Relaxed crystal structures

Ni3Ga (Pm-3m), relaxed in r2SCAN:
{"group": "Pm-3m", "cell": {"a": 3.539}, "sites": [["Ga", "1a", 0, 0, 0], ["Ni", "3c", 0, 0.5, 0.5]]}

Co3Al (Pm-3m), relaxed in r2SCAN:
{"group": "Pm-3m", "cell": {"a": 3.586}, "sites": [["Al", "1a", 0, 0, 0], ["Co", "3c", 0, 0.5, 0.5]]}

Co3Ga (Pm-3m), relaxed in r2SCAN:
{"group": "Pm-3m", "cell": {"a": 3.593}, "sites": [["Ga", "1a", 0, 0, 0], ["Co", "3c", 0, 0.5, 0.5]]}
